Relaxed point defects in GaBeTeAs (R3m)

Each is one defect in a periodic cell, named by the atoms that it adds and removes. Nearby atoms may have rearranged, and its site needn't be the most stable one. Unless it was free, the lattice is the bulk crystal's, which may come from another functional.

One interstitial H atom (As12Be12Ga12HTe12, charge +1), relaxed in r2SCAN:
49
Lattice="-8.0137 2.3133 -6.5392 -2.0034 -8.0967 -6.5392 -10.0171 1.1567 6.5392" pbc="T T T"
Te -10.083 -5.735 -10.467
Be -10.038 -3.427 -9.599
As -4.041 -6.901 -7.376
As -6.036 -3.45 -7.369
As -14.047 -3.441 -7.365
As -10.073 -3.438 -7.361
As -8.061 0.019 -7.345
Ga -16.049 -4.592 -6.616
Ga -12.057 -4.602 -6.556
Ga -10.051 -1.131 -6.555
Ga -8.057 -4.477 -6.512
Te -16.027 -4.581 -3.926
Te -12.057 -4.6 -3.888
Te -8.048 -4.584 -3.858
Te -4.038 -4.602 -3.893
Te -6.042 -1.168 -3.923
Te -18.068 -1.126 -3.891
Te -14.06 -1.136 -3.887
Te -10.061 -1.134 -3.884
Te -12.045 2.335 -3.873
Be -6.028 1.188 -3.533
Be -14.048 -5.773 -3.069
Be -6.031 -5.75 -3.059
Be -16.073 -2.272 -3.064
Be -12.059 -2.289 -3.05
Be -4.02 -2.29 -3.061
Be -14.051 1.169 -3.052
Be -10.059 -5.746 -3.049
Be -8.065 -2.264 -3.037
Be -10.044 1.161 -3.044
H -6.27 1.134 -1.927
As -10.048 -5.748 -0.819
As -12.057 -2.29 -0.818
As -8.047 -2.291 -0.805
As -4.047 -2.313 -0.825
As -14.049 1.183 -0.82
As -10.059 1.185 -0.81
As -6.059 1.182 -0.397
Ga -12.053 -6.907 -0.08
Ga -16.055 0.027 -0.075
Ga -6.047 -3.451 -0.017
Ga -14.049 -3.439 -0.024
Ga -10.055 -3.441 -0.026
Ga -12.056 0.018 -0.027
Ga -3.941 -0.043 0.005
Ga -8.155 -0.032 0.081
Te -12.054 0.021 2.649
Te -8.065 0.014 2.716
Be -10.071 -1.142 3.509

One interstitial H atom (As12Be12Ga12HTe12, charge -1), loosely relaxed in r2SCAN:
49
Lattice="-8.0137 2.3133 -6.5392 -2.0034 -8.0967 -6.5392 -10.0171 1.1567 6.5392" pbc="T T T"
Te -10.06 -5.73 -10.471
Be -9.982 -3.455 -9.597
As -3.952 -6.915 -7.38
As -9.978 -3.457 -7.358
As -13.97 -3.435 -7.374
As -5.961 -3.435 -7.385
As -7.989 0.011 -7.356
Ga -11.987 -4.597 -6.56
Ga -7.953 -4.576 -6.567
Ga -9.99 -1.142 -6.56
Ga -15.948 -4.581 -6.517
Te -8.004 -4.654 -3.896
Te -16.006 -4.619 -3.908
Te -11.983 -4.607 -3.887
Te -3.97 -4.607 -3.895
Te -5.987 -1.224 -3.93
Te -18 -1.149 -3.883
Te -13.986 -1.136 -3.885
Te -9.995 -1.145 -3.889
Te -12.036 2.335 -3.891
Be -9.996 -5.823 -3.063
Be -5.974 -5.762 -3.067
Be -14.014 -5.727 -3.088
Be -7.988 -2.358 -3.065
Be -15.972 -2.338 -3.092
Be -11.985 -2.295 -3.054
Be -3.974 -2.292 -3.06
Be -14.047 1.194 -3.065
Be -10.039 1.201 -3.065
Be -6.737 0.736 -2.72
H -7.874 0.077 -2.213
As -9.955 -5.778 -0.826
As -7.987 -2.357 -0.823
As -11.974 -2.288 -0.812
As -3.976 -2.29 -0.822
As -13.987 1.207 -0.827
As -10.042 1.206 -0.821
As -5.895 1.218 -0.742
Ga -7.964 0.031 -0.302
Ga -11.965 -6.916 -0.057
Ga -15.976 0.033 -0.056
Ga -9.985 -3.477 -0.015
Ga -13.98 -3.442 -0.043
Ga -5.973 -3.448 -0.02
Ga -12.009 0.03 -0.018
Ga -3.93 0.02 -0.022
Te -8.021 -0.005 2.609
Te -11.995 0.02 2.655
Be -9.977 -1.135 3.485

One interstitial H atom (As12Be12Ga12HTe12, atomic moments summing to 0.5 μB), loosely relaxed in r2SCAN:
49
Lattice="-8.0137 2.3133 -6.5392 -2.0034 -8.0967 -6.5392 -10.0171 1.1567 6.5392" pbc="T T T"
Te -10.021 -5.789 -10.391
Be -10.015 -3.469 -9.574
As -13.916 -3.46 -7.364
As -4.069 -6.945 -7.294
As -9.97 -3.465 -7.341
As -6.008 -3.456 -7.324
As -8.037 -0.007 -7.333
H -17.039 -3.782 -6.698
Ga -11.953 -4.616 -6.574
Ga -10.034 -1.154 -6.554
Ga -7.991 -4.629 -6.536
Ga -6.031 -1.144 -6.519
Ga -8.127 2.282 -6.506
Ga -15.736 -4.711 -6.398
Te -12.06 -4.603 -3.915
Te -4.008 -4.626 -3.868
Te -18.031 -1.17 -3.874
Te -10.034 -1.16 -3.873
Te -6.026 -1.159 -3.85
Te -14.048 -1.142 -3.867
Te -12.038 2.306 -3.856
Te -16.004 -4.668 -3.754
Te -8.033 -4.637 -3.849
Be -10.078 -5.764 -3.112
Be -14.007 -5.802 -2.975
Be -6.008 -5.788 -3.049
Be -16.025 -2.322 -3.02
Be -12.041 -2.295 -3.043
Be -8.033 -2.318 -3.029
Be -4.016 -2.315 -3.025
Be -6.023 1.142 -3.005
Be -14.043 1.175 -3.023
Be -10.03 1.151 -3.027
As -10.453 -5.575 -0.954
As -8.03 -2.337 -0.793
As -4.026 -2.306 -0.792
As -12.067 -2.24 -0.808
As -14.059 1.169 -0.789
As -10.04 1.16 -0.795
As -6.068 1.15 -0.777
Ga -14.021 -3.457 -0.008
Ga -6.01 -3.476 -0.006
Ga -10.092 -3.37 -0.008
Ga -12.054 0.039 -0.002
Ga -8.056 -0.017 0
Ga -4.068 0.007 0.003
Te -12.035 0.002 2.682
Te -8.044 0.001 2.676
Be -10.036 -1.165 3.51
